Relaxed surfaces of BaZnO2 (P3121)

Miller indices refer to the conventional cell with roughly a = 5.9 Å, c = 6.7 Å. A slab's termination, or an adsorbate's site, needn't be the most stable one. Unless it was free, the lattice is the bulk crystal's, which may come from another functional.

A (01-12) slab with NH3 added as an adsorbate (Ba9H3NO18Zn9), relaxed in r2SCAN with the first 22 atoms held:
40
Lattice="5.8796 0 0 0 12.2065 0 0 0 23.9864" pbc="T T F"
O 3.344 2.515 6.972
O 0.697 10.807 7.302
Ba 2.007 4.515 7.72
Ba 1.963 0.705 7.85
O 4.52 5.109 7.972
Zn 4.977 10.478 8.038
Zn 4.669 3.088 8.124
Ba 1.989 8.858 8.102
Zn 5.149 6.792 8.232
O 4.614 8.548 8.266
O 0.479 2.701 8.974
O 3.613 11.141 9.124
O 0.962 6.587 9.245
O 3.491 2.994 9.968
Ba 4.842 0.872 10.535
Zn 1.752 2.541 10.564
Ba 5.094 4.866 10.743
O 1.605 9.22 10.679
Zn 2.357 10.97 10.743
O 1.605 0.513 10.808
Zn 1.752 7.191 10.923
Ba 4.842 8.861 10.951
O 3.488 6.732 11.538
O 0.983 3.162 12.251
O 3.614 10.81 12.362
O 0.49 7.003 12.481
O 4.623 1.192 13.211
Zn 5.164 2.946 13.25
Zn 4.692 6.63 13.343
Ba 1.993 0.871 13.38
Zn 4.974 11.467 13.449
O 4.516 4.621 13.525
Ba 1.923 9.002 13.684
Ba 2.015 5.249 13.772
O 0.675 11.155 14.237
O 3.438 7.256 14.553
H 4.865 8.073 15.518
N 5.78 8.475 15.794
H 5.7 9.489 15.754
H 0.066 8.23 16.763

A (01-12) slab with NH3 added as an adsorbate (Ba9H3NO18Zn9), relaxed in r2SCAN with the first 22 atoms held:
40
Lattice="5.8796 0 0 0 12.2065 0 0 0 23.9864" pbc="T T F"
O 3.344 2.515 6.972
O 0.697 10.807 7.302
Ba 2.007 4.515 7.72
Ba 1.963 0.705 7.85
O 4.52 5.109 7.972
Zn 4.977 10.478 8.038
Zn 4.669 3.088 8.124
Ba 1.989 8.858 8.102
Zn 5.149 6.792 8.232
O 4.614 8.548 8.266
O 0.479 2.701 8.974
O 3.613 11.141 9.124
O 0.962 6.587 9.245
O 3.491 2.994 9.968
Ba 4.842 0.872 10.535
Zn 1.752 2.541 10.564
Ba 5.094 4.866 10.743
O 1.605 9.22 10.679
Zn 2.357 10.97 10.743
O 1.605 0.513 10.808
Zn 1.752 7.191 10.923
Ba 4.842 8.861 10.951
O 3.462 6.714 11.587
O 0.962 3.173 12.242
O 3.664 10.82 12.272
O 0.49 7.031 12.497
O 4.618 1.186 13.285
Zn 5.154 2.943 13.284
Ba 1.971 0.855 13.381
Zn 4.721 6.669 13.407
O 4.559 4.649 13.544
Ba 2.002 9.082 13.542
Zn 4.891 11.43 13.593
Ba 2.059 5.26 13.693
O 0.723 11.108 14.197
O 3.477 7.367 14.58
H 4.127 9.093 15.338
N 4.219 10.118 15.486
H 5.208 10.317 15.647
H 3.705 10.356 16.326

A (01-12) slab with NH3 added as an adsorbate (Ba9H3NO18Zn9), relaxed in r2SCAN with the first 22 atoms held:
40
Lattice="5.8796 0 0 0 12.2065 0 0 0 23.9864" pbc="T T F"
O 3.344 2.515 6.972
O 0.697 10.807 7.302
Ba 2.007 4.515 7.72
Ba 1.963 0.705 7.85
O 4.52 5.109 7.972
Zn 4.977 10.478 8.038
Zn 4.669 3.088 8.124
Ba 1.989 8.858 8.102
Zn 5.149 6.792 8.232
O 4.614 8.548 8.266
O 0.479 2.701 8.974
O 3.613 11.141 9.124
O 0.962 6.587 9.245
O 3.491 2.994 9.968
Ba 4.842 0.872 10.535
Zn 1.752 2.541 10.564
Ba 5.094 4.866 10.743
O 1.605 9.22 10.679
Zn 2.357 10.97 10.743
O 1.605 0.513 10.808
Zn 1.752 7.191 10.923
Ba 4.842 8.861 10.951
O 3.498 6.77 11.528
O 0.945 3.149 12.244
O 3.603 10.789 12.372
O 0.478 7.014 12.488
O 4.619 1.166 13.228
Zn 5.124 2.936 13.241
Zn 4.635 6.6 13.3
Ba 1.984 0.87 13.375
Zn 4.98 11.445 13.448
O 4.437 4.597 13.497
Ba 1.98 8.997 13.638
Ba 1.911 5.251 13.864
O 0.705 11.098 14.175
O 3.448 7.234 14.591
H 4.977 6.725 15.683
N 5.878 6.345 16.037
H 5.618 5.559 16.624
H 0.387 7.039 16.667
